Relaxed crystal structures

Mn2Ga2Ge (C2/m), relaxed in r2SCAN:
{"group": "C2/m", "cell": {"a": 7.696, "b": 4.016, "c": 5.108, "beta": 93.71}, "sites": [["Mn", "4i", 0.3342, 0, 0.1255], ["Ga", "4i", 0.34, 0, 0.6243], ["Ge", "2a", 0, 0, 0]]}

GdWSi (P4/nmm), relaxed in r2SCAN:
{"group": "P4/nmm", "origin": 2, "cell": {"a": 3.905, "c": 7.776}, "sites": [["Gd", "2c", 0.25, 0.25, 0.3549], ["W", "2a", 0.75, 0.25, 0], ["Si", "2c", 0.25, 0.25, 0.7763]]}
